Relaxed crystal structures

Rb2Zn2AsP (P-6m2), relaxed in r2SCAN+rVV10:
{"group": "P-6m2", "cell": {"a": 4.144, "c": 10.774}, "sites": [["Rb", "2g", 0, 0, 0.247], ["Zn", "1c", "1/3", "2/3", 0], ["P", "1e", "2/3", "1/3", 0], ["Zn", "1f", "2/3", "1/3", 0.5], ["As", "1d", "1/3", "2/3", 0.5]]}

Na2Zn2AsP (P-6m2), relaxed in r2SCAN+rVV10:
{"group": "P-6m2", "cell": {"a": 4.075, "c": 8.493}, "sites": [["Na", "2g", 0, 0, 0.2459], ["Zn", "1c", "1/3", "2/3", 0], ["P", "1e", "2/3", "1/3", 0], ["Zn", "1f", "2/3", "1/3", 0.5], ["As", "1d", "1/3", "2/3", 0.5]]}

Cs2Zn2AsP (P-6m2), relaxed in r2SCAN+rVV10:
{"group": "P-6m2", "cell": {"a": 4.151, "c": 11.618}, "sites": [["Cs", "2g", 0, 0, 0.2472], ["Zn", "1c", "1/3", "2/3", 0], ["P", "1e", "2/3", "1/3", 0], ["Zn", "1f", "2/3", "1/3", 0.5], ["As", "1d", "1/3", "2/3", 0.5]]}

Rb2Zn2AsP (P-6m2), relaxed in r2SCAN:
{"group": "P-6m2", "cell": {"a": 4.16, "c": 10.908}, "sites": [["Rb", "2g", 0, 0, 0.2471], ["Zn", "1c", "1/3", "2/3", 0], ["P", "1e", "2/3", "1/3", 0], ["Zn", "1f", "2/3", "1/3", 0.5], ["As", "1d", "1/3", "2/3", 0.5]]}

Rb2HgZnP2 (P-6m2), relaxed in r2SCAN+rVV10:
{"group": "P-6m2", "cell": {"a": 4.254, "c": 10.595}, "sites": [["Rb", "2g", 0, 0, 0.2485], ["Zn", "1c", "1/3", "2/3", 0], ["P", "1e", "2/3", "1/3", 0], ["Hg", "1f", "2/3", "1/3", 0.5], ["P", "1d", "1/3", "2/3", 0.5]]}

Rb2CdZnP2 (Pmm2), relaxed in r2SCAN:
{"group": "Pmm2", "cell": {"a": 4.23, "b": 5.429, "c": 7.368}, "sites": [["Zn", "1a", 0, 0, 0], ["P", "1a", 0, 0, 0.318], ["Cd", "1c", 0.5, 0, 0.5021], ["P", "1c", 0.5, 0, 0.8473], ["Rb", "1d", 0.5, 0.5, 0.164], ["Rb", "1b", 0, 0.5, 0.6732]]}

Rb2HgZnP2 (Imm2), relaxed in r2SCAN+rVV10:
{"group": "Imm2", "cell": {"a": 4.214, "b": 10.665, "c": 7.326}, "sites": [["Zn", "2a", 0, 0, 0], ["P", "2a", 0, 0, 0.3181], ["Hg", "2b", 0, 0.5, 0.0065], ["P", "2b", 0, 0.5, 0.3511], ["Rb", "4d", 0, 0.2485, 0.6697]]}
